Relaxed surfaces of InSnF3 (P4/nmm)

Miller indices refer to the conventional cell with roughly a = 4.4 Å, c = 9.8 Å. A slab's termination, or an adsorbate's site, needn't be the most stable one. Unless it was free, the lattice is the bulk crystal's, which may come from another functional.

A (001) slab (12 F, 4 In and 4 Sn atoms), relaxed in r2SCAN+rVV10 with the first 10 atoms held:
20
Lattice="4.4414 0 0 0 4.4414 0 0 0 31.4246" pbc="T T F"
In 1.11 1.11 12.13
F 3.331 3.331 12.32
F 3.331 1.11 13.839
F 1.11 3.331 13.839
Sn 3.331 3.331 14.423
Sn 1.11 1.11 17.002
F 3.331 1.11 17.586
F 1.11 3.331 17.586
F 1.11 1.11 19.105
In 3.331 3.331 19.295
Sn 1.11 1.11 7.238
F 3.331 1.11 7.828
F 1.11 3.331 7.828
F 1.11 1.11 9.293
In 3.331 3.331 9.495
In 1.11 1.11 21.93
F 3.331 3.331 22.132
F 3.331 1.11 23.596
F 1.11 3.331 23.596
Sn 3.331 3.331 24.186

A (102) slab (24 F, 8 In and 8 Sn atoms), relaxed in r2SCAN+rVV10 with the first 16 atoms held:
40
Lattice="4.4414 0 0 0 13.2503 0 0 0 27.1277" pbc="T T F"
F 3.331 11.786 11.484
In 1.11 5.561 11.846
Sn 1.11 12.219 11.875
Sn 3.331 2.372 11.957
In 3.331 9.029 11.986
F 1.11 2.805 12.348
F 1.11 10.297 13.132
F 3.331 3.932 13.367
F 1.11 7.681 13.761
F 3.331 1.316 13.996
F 3.331 8.809 14.78
In 1.11 2.584 15.141
Sn 1.11 9.242 15.171
In 3.331 6.052 15.282
Sn 3.331 12.644 15.252
F 1.11 13.078 15.644
F 3.331 7.041 7.516
F 1.11 11.843 7.684
Sn 1.11 0.6 7.962
F 3.331 0.03 8.278
In 1.11 8.074 8.389
Sn 3.331 5.21 8.637
In 3.331 10.912 8.835
F 1.11 5.744 8.944
F 1.11 0.236 9.967
F 3.331 6.723 10.069
F 1.11 10.742 10.455
F 3.331 4.256 10.762
F 1.11 7.358 16.365
F 3.331 0.872 16.673
F 1.11 4.89 17.059
F 3.331 11.378 17.161
F 3.331 5.869 18.184
In 1.11 0.701 18.293
Sn 1.11 6.403 18.491
In 3.331 3.539 18.739
F 1.11 11.583 18.849
Sn 3.331 11.013 19.165
F 3.331 13.021 19.443
F 1.11 4.573 19.612

A (100) slab (18 F, 6 In and 6 Sn atoms), relaxed in r2SCAN+rVV10 with the first 10 atoms held:
30
Lattice="4.4414 0 0 0 9.8319 0 0 0 25.4435" pbc="T T F"
In 1.11 1.334 11.611
F 3.331 3.042 11.611
Sn 1.11 6.206 11.611
F 3.331 6.79 11.611
F 1.11 8.309 11.611
F 3.331 1.523 13.832
F 1.11 3.042 13.832
Sn 3.331 3.626 13.832
F 1.11 6.79 13.832
In 3.331 8.498 13.832
In 1.11 2.028 7.091
F 3.331 3.485 7.227
Sn 1.11 7.728 7.539
F 3.331 8 8.092
F 1.11 9.456 8.662
F 1.11 3.276 9.03
F 3.331 1.789 9.164
Sn 3.331 3.87 9.319
F 1.11 6.735 9.314
In 3.331 9.284 10.14
In 1.11 0.548 15.304
F 3.331 3.097 16.129
Sn 1.11 5.962 16.125
F 1.11 8.043 16.28
F 3.331 6.556 16.414
F 3.331 0.376 16.782
F 1.11 1.832 17.352
Sn 3.331 2.104 17.904
F 1.11 6.347 18.217
In 3.331 7.804 18.352

A (101) slab (18 F, 6 In and 6 Sn atoms), relaxed in r2SCAN+rVV10 with the first 12 atoms held:
30
Lattice="4.4414 0 0 0 10.7885 0 0 0 26.9639" pbc="T T F"
F 3.331 3.902 11.218
F 1.11 10.361 11.699
In 1.11 5.459 11.921
Sn 3.331 2.456 13.001
F 1.11 8.063 13.097
F 1.11 2.988 13.241
F 3.331 9.447 13.723
F 3.331 4.372 13.867
Sn 1.11 9.979 13.963
In 3.331 6.976 15.043
F 3.331 2.074 15.265
F 1.11 8.533 15.746
F 3.331 5.292 7.108
In 1.11 6.649 7.54
Sn 3.331 4.059 8.833
F 1.11 4.705 8.846
F 3.331 6.005 9.557
Sn 1.11 10.299 9.659
F 1.11 8.258 9.901
F 3.331 9.83 10.04
In 3.331 7.808 11.379
In 1.11 4.626 15.584
F 1.11 2.605 16.923
F 3.331 4.177 17.063
Sn 3.331 2.136 17.305
F 1.11 6.43 17.406
F 3.331 7.73 18.118
Sn 1.11 8.376 18.131
In 3.331 5.786 19.424
F 1.11 7.143 19.856

A (001) slab (18 F, 6 In and 6 Sn atoms), relaxed in r2SCAN+rVV10 with the first 10 atoms held:
30
Lattice="4.4414 0 0 0 4.4414 0 0 0 41.1684" pbc="T T F"
In 1.11 1.11 17.002
F 3.331 3.331 17.192
F 3.331 1.11 18.711
F 1.11 3.331 18.711
Sn 3.331 3.331 19.295
Sn 1.11 1.11 21.874
F 3.331 1.11 22.458
F 1.11 3.331 22.458
F 1.11 1.11 23.977
In 3.331 3.331 24.166
In 1.11 1.11 7.373
F 3.331 3.331 7.544
F 3.331 1.11 8.98
F 1.11 3.331 8.98
Sn 3.331 3.331 9.573
Sn 1.11 1.11 12.11
F 3.331 1.11 12.702
F 1.11 3.331 12.702
F 1.11 1.11 14.162
In 3.331 3.331 14.351
In 1.11 1.11 26.818
F 3.331 3.331 27.007
F 3.331 1.11 28.466
F 1.11 3.331 28.466
Sn 3.331 3.331 29.058
Sn 1.11 1.11 31.595
F 3.331 1.11 32.188
F 1.11 3.331 32.188
F 1.11 1.11 33.624
In 3.331 3.331 33.795
